Relaxed surfaces of CrFe2Pt4 (I4/mmm)

Miller indices refer to the conventional cell with roughly a = 2.7 Å, c = 26.4 Å. A slab's termination, or an adsorbate's site, needn't be the most stable one. Unless it was free, the lattice is the bulk crystal's, which may come from another functional.

A (107) slab with O added as an adsorbate (8 Cr, 16 Fe, 1 O and 32 Pt atoms, net moment 0.1 μB), relaxed in r2SCAN with the first 28 atoms held:
57
Lattice="5.5691 0 0 1.3458 16.2198 0 0 0 21.1264" pbc="T T F"
Cr 1.432 6.251 5.935
Cr 4.216 6.251 5.935
Fe 1.402 10.965 5.917
Fe 4.186 10.965 5.917
Fe 1.44 1.626 5.989
Fe 4.225 1.626 5.989
Pt 2.827 3.917 6.02
Pt 5.612 3.917 6.02
Pt 2.81 8.711 6.017
Pt 5.594 8.711 6.017
Pt 2.797 13.157 5.988
Pt 5.581 13.157 5.988
Pt 1.397 15.649 6.04
Pt 4.181 15.649 6.04
Fe 1.426 9.152 8.129
Fe 4.211 9.152 8.129
Pt 2.804 11.363 8.086
Pt 5.589 11.363 8.086
Pt 2.839 2.126 8.176
Pt 5.624 2.126 8.176
Cr 1.44 4.513 8.183
Cr 4.225 4.513 8.183
Pt 2.828 6.879 8.242
Pt 5.612 6.879 8.242
Fe 2.796 16.08 8.177
Fe 5.581 16.08 8.177
Pt 1.417 13.897 8.354
Pt 4.201 13.897 8.354
Pt 2.819 9.664 10.267
Pt 5.604 9.667 10.267
Pt 0.062 0.472 10.403
Pt 2.847 0.49 10.422
Cr 1.455 2.836 10.427
Cr 4.227 2.835 10.426
Pt 2.836 5.236 10.447
Fe 1.436 7.487 10.441
Fe 4.227 7.488 10.44
Pt 5.621 5.195 10.465
Pt 1.43 12.197 10.538
Pt 4.215 12.197 10.538
Fe 2.811 14.408 10.483
Fe 5.594 14.407 10.483
Pt 2.843 3.435 12.577
Pt 5.627 3.54 12.615
Fe 1.455 5.739 12.645
Fe 4.228 5.739 12.643
Pt 2.837 7.923 12.579
Pt 5.621 7.93 12.576
Pt 1.439 10.406 12.636
Pt 4.224 10.403 12.636
Pt 1.427 14.807 12.592
Pt 4.213 14.832 12.595
Cr 1.471 1.027 12.744
Cr 4.231 1.029 12.742
Fe 2.841 12.576 12.711
Fe 5.617 12.577 12.712
O 5.634 1.789 13.739

A (107) slab with O added as an adsorbate (8 Cr, 16 Fe, 1 O and 32 Pt atoms), relaxed in r2SCAN with the first 28 atoms held:
57
Lattice="5.5691 0 0 1.3458 16.2198 0 0 0 21.1264" pbc="T T F"
Cr 1.432 6.251 5.935
Cr 4.216 6.251 5.935
Fe 1.402 10.965 5.917
Fe 4.186 10.965 5.917
Fe 1.44 1.626 5.989
Fe 4.225 1.626 5.989
Pt 2.827 3.917 6.02
Pt 5.612 3.917 6.02
Pt 2.81 8.711 6.017
Pt 5.594 8.711 6.017
Pt 2.797 13.157 5.988
Pt 5.581 13.157 5.988
Pt 1.397 15.649 6.04
Pt 4.181 15.649 6.04
Fe 1.426 9.152 8.129
Fe 4.211 9.152 8.129
Pt 2.804 11.363 8.086
Pt 5.589 11.363 8.086
Pt 2.839 2.126 8.176
Pt 5.624 2.126 8.176
Cr 1.44 4.513 8.183
Cr 4.225 4.513 8.183
Pt 2.828 6.879 8.242
Pt 5.612 6.879 8.242
Fe 2.796 16.08 8.177
Fe 5.581 16.08 8.177
Pt 1.417 13.897 8.354
Pt 4.201 13.897 8.354
Pt 2.822 9.656 10.266
Pt 5.608 9.658 10.267
Pt 2.847 0.452 10.373
Cr 1.454 2.829 10.435
Cr 4.234 2.829 10.435
Pt 2.836 5.227 10.441
Pt 5.621 5.216 10.446
Fe 1.44 7.483 10.448
Fe 4.229 7.484 10.448
Pt 0.063 0.485 10.452
Pt 1.43 12.195 10.535
Pt 4.215 12.178 10.52
Fe 2.826 14.404 10.503
Fe 5.58 14.402 10.504
Pt 5.632 3.383 12.587
Pt 2.846 3.46 12.582
Fe 1.443 5.705 12.641
Fe 4.242 5.706 12.642
Pt 2.838 7.895 12.584
Pt 5.622 7.896 12.588
Pt 1.442 10.38 12.626
Pt 4.227 10.373 12.63
Pt 1.432 14.798 12.6
Cr 1.459 1.071 12.731
Cr 4.253 1.078 12.733
Fe 2.852 12.554 12.692
Fe 5.615 12.555 12.699
Pt 4.219 14.745 12.694
O 2.855 0.429 13.755

A (107) slab (8 Cr, 16 Fe and 32 Pt atoms), relaxed in r2SCAN with the first 28 atoms held:
56
Lattice="5.5691 0 0 1.3458 16.2198 0 0 0 21.1264" pbc="T T F"
Cr 1.432 6.251 5.935
Cr 4.216 6.251 5.935
Fe 1.402 10.965 5.917
Fe 4.186 10.965 5.917
Fe 1.44 1.626 5.989
Fe 4.225 1.626 5.989
Pt 2.827 3.917 6.02
Pt 5.612 3.917 6.02
Pt 2.81 8.711 6.017
Pt 5.594 8.711 6.017
Pt 2.797 13.157 5.988
Pt 5.581 13.157 5.988
Pt 1.397 15.649 6.04
Pt 4.181 15.649 6.04
Fe 1.426 9.152 8.129
Fe 4.211 9.152 8.129
Pt 2.804 11.363 8.086
Pt 5.589 11.363 8.086
Pt 2.839 2.126 8.176
Pt 5.624 2.126 8.176
Cr 1.44 4.513 8.183
Cr 4.225 4.513 8.183
Pt 2.828 6.879 8.242
Pt 5.612 6.879 8.242
Fe 2.796 16.08 8.177
Fe 5.581 16.08 8.177
Pt 1.417 13.897 8.354
Pt 4.201 13.897 8.354
Pt 2.82 9.663 10.271
Pt 5.605 9.662 10.271
Pt 0.063 0.463 10.384
Pt 2.848 0.464 10.386
Cr 1.45 2.83 10.444
Cr 4.236 2.83 10.444
Pt 2.836 5.217 10.45
Pt 5.621 5.214 10.449
Fe 1.441 7.484 10.449
Fe 4.225 7.484 10.449
Pt 1.432 12.198 10.539
Pt 4.217 12.198 10.54
Fe 2.811 14.408 10.493
Fe 5.595 14.408 10.493
Pt 2.848 3.418 12.603
Pt 5.632 3.419 12.605
Fe 1.45 5.714 12.639
Fe 4.235 5.714 12.639
Pt 2.839 7.912 12.583
Pt 5.624 7.912 12.584
Pt 1.441 10.403 12.638
Pt 4.225 10.403 12.637
Pt 1.427 14.844 12.606
Pt 4.212 14.844 12.607
Cr 1.46 1.084 12.692
Cr 4.244 1.084 12.693
Fe 2.837 12.586 12.707
Fe 5.622 12.586 12.707
